Relaxed structures: F-43m CdTe(110) on P-31m CdAs2O6(10-11)

2 cells of CdTe(110) on 2 of CdAs2O6(10-11), with [1-10] along [1-210]; the film is strained by +5.0% and −1.4% in the plane and −0.8% along its normal. The learned potential PET-MAD placed the film on the substrate, for up to three pairs of terminations. DFT then relaxed up to 6 Å on each side of the interface, with the rest of the substrate held and the rest of the film rigid, and the same atoms of each slab alone.

The interface (24 As, 32 Cd, 72 O and 20 Te atoms), relaxed in r2SCAN+rVV10:
148
Lattice="4.8442 0 0 0 12.8665 0 0 0 53.76" pbc="T T F"
O 3.358 2.788 6.741
O 0.936 9.221 6.741
O 4.356 0.316 6.757
O 1.934 6.749 6.757
As 4.742 1.812 7.422
O 0.869 3.436 7.402
As 2.32 8.245 7.422
O 3.292 9.869 7.402
Cd 0.161 5.671 7.741
Cd 2.583 12.105 7.741
O 1.535 1.261 8.052
O 3.957 7.695 8.052
As 2.401 2.888 8.245
As 4.823 9.321 8.245
O 3.03 4.578 8.652
O 0.608 11.012 8.652
O 3.895 1.976 8.959
O 1.473 8.409 8.959
O 0.91 5.59 9.877
O 3.332 12.023 9.877
O 1.773 3.043 9.971
O 4.196 9.477 9.971
As 2.425 4.695 10.391
As 0.003 11.128 10.391
O 3.331 6.263 10.679
O 0.909 12.696 10.679
Cd 0.022 1.938 10.99
Cd 2.444 8.371 10.99
O 3.93 4.027 11.199
O 1.508 10.46 11.199
As 4.843 5.595 11.47
As 2.421 12.028 11.47
O 3.025 0.85 11.86
O 0.602 7.284 11.86
O 1.512 4.705 12
O 3.934 11.138 12
O 0.91 1.878 13.055
O 3.332 8.311 13.055
O 4.242 5.732 13.194
O 1.82 12.166 13.194
As 2.422 0.987 13.587
As 0 7.42 13.587
O 3.332 2.558 13.846
O 0.91 8.992 13.846
Cd 2.422 4.659 14.117
Cd 0 11.092 14.117
O 3.934 0.327 14.389
O 1.512 6.76 14.389
As 0 1.899 14.647
As 2.422 8.332 14.647
O 0.602 3.586 15.04
O 3.025 10.019 15.04
O 1.512 1.007 15.18
O 3.934 7.441 15.18
O 3.332 4.614 16.235
O 0.91 11.047 16.235
O 4.242 2.035 16.375
O 1.82 8.468 16.375
As 0 3.722 16.768
As 2.422 10.156 16.768
O 0.91 5.294 17.026
O 3.332 11.727 17.026
Cd 2.422 0.962 17.298
Cd 0 7.395 17.298
O 1.512 3.063 17.57
O 3.934 9.496 17.57
As 2.422 4.634 17.828
As 0 11.068 17.828
O 3.025 6.322 18.221
O 0.602 12.755 18.221
O 3.934 3.743 18.361
O 1.512 10.176 18.361
O 3.332 0.916 19.416
O 0.91 7.35 19.416
O 1.827 4.774 19.556
O 4.255 11.198 19.558
As 0.013 0.025 19.964
As 2.415 6.467 19.957
O 0.933 1.589 20.225
O 3.325 8.027 20.203
Cd 4.843 3.686 20.394
Cd 2.359 10.114 20.399
O 3.931 5.803 20.75
O 1.534 12.236 20.751
As 2.453 0.921 21.017
As 4.83 7.365 21.022
O 3.092 2.603 21.374
O 0.554 9.035 21.398
O 3.972 0.061 21.565
O 1.501 6.497 21.567
O 0.995 3.691 22.419
O 3.175 10.129 22.459
O 1.887 1.103 22.76
O 4.163 7.546 22.754
As 2.499 2.809 23.075
As 4.693 9.264 23.085
O 0.742 10.817 23.113
O 3.349 4.424 23.205
Cd 2.349 6.405 23.766
Cd 0.161 12.854 23.847
As 0.098 3.873 23.92
O 4.026 2.301 23.96
As 2.292 10.27 24.007
O 1.348 8.717 24.096
O 1.564 2.909 24.618
O 3.801 9.443 24.639
O 0.475 5.302 24.675
O 2.261 11.623 24.944
Te 4.287 0.451 26.536
Te 3.088 6.809 26.488
Cd 0.608 8.242 26.553
Cd 1.892 1.869 26.658
Te 1.25 10.064 28.625
Te 1.24 3.68 28.704
Cd 3.64 5.145 28.684
Cd 3.697 11.552 28.669
Te 3.663 0.417 30.928
Cd 1.241 1.957 30.929
Te 3.663 6.85 30.928
Cd 1.241 8.391 30.929
Te 1.241 3.634 33.217
Cd 3.663 5.174 33.217
Te 1.241 10.067 33.217
Cd 3.663 11.607 33.217
Te 3.663 0.417 35.505
Cd 1.241 1.957 35.505
Te 3.663 6.85 35.505
Cd 1.241 8.391 35.505
Te 1.241 3.634 37.793
Cd 3.663 5.174 37.794
Te 1.241 10.067 37.793
Cd 3.663 11.607 37.794
Te 3.663 0.417 40.082
Cd 1.241 1.957 40.082
Te 3.663 6.85 40.082
Cd 1.241 8.391 40.082
Te 1.241 3.634 42.37
Cd 3.663 5.174 42.371
Te 1.241 10.067 42.37
Cd 3.663 11.607 42.371
Te 3.664 0.449 44.627
Te 3.664 6.882 44.627
Cd 1.244 1.99 44.712
Cd 1.244 8.423 44.712
Cd 3.669 4.69 46.354
Cd 3.669 11.123 46.354
Te 1.247 3.473 47.099
Te 1.247 9.906 47.099

The strained slab of F-43m CdTe(110) alone (20 Cd and 20 Te atoms), relaxed in r2SCAN+rVV10:
40
Lattice="4.8442 0 0 0 12.8665 0 0 0 34.56" pbc="T T F"
Te 3.644 0.187 6.827
Te 3.643 6.621 6.829
Cd 1.224 1.401 7.576
Cd 1.222 7.834 7.578
Cd 3.64 5.141 9.218
Cd 3.645 11.575 9.219
Te 1.217 3.598 9.301
Te 1.221 10.032 9.302
Te 3.64 0.349 11.562
Cd 1.218 1.889 11.562
Te 3.64 6.783 11.562
Cd 1.218 8.323 11.562
Te 1.218 3.566 13.85
Te 1.218 9.999 13.85
Cd 3.64 5.106 13.851
Cd 3.64 11.539 13.851
Te 3.64 0.349 16.138
Cd 1.218 1.889 16.139
Te 3.64 6.783 16.138
Cd 1.218 8.323 16.139
Te 1.218 3.566 18.427
Cd 3.64 5.106 18.427
Te 1.218 9.999 18.427
Cd 3.64 11.539 18.427
Te 3.64 0.349 20.715
Cd 1.218 1.889 20.716
Te 3.64 6.783 20.715
Cd 1.218 8.323 20.716
Te 1.218 3.566 23.003
Cd 3.64 5.106 23.004
Te 1.218 9.999 23.003
Cd 3.64 11.539 23.004
Te 3.641 0.381 25.261
Cd 1.22 1.922 25.345
Te 3.641 6.815 25.261
Cd 1.22 8.355 25.345
Cd 3.646 4.622 26.988
Cd 3.646 11.055 26.988
Te 1.224 3.405 27.733
Te 1.224 9.839 27.733
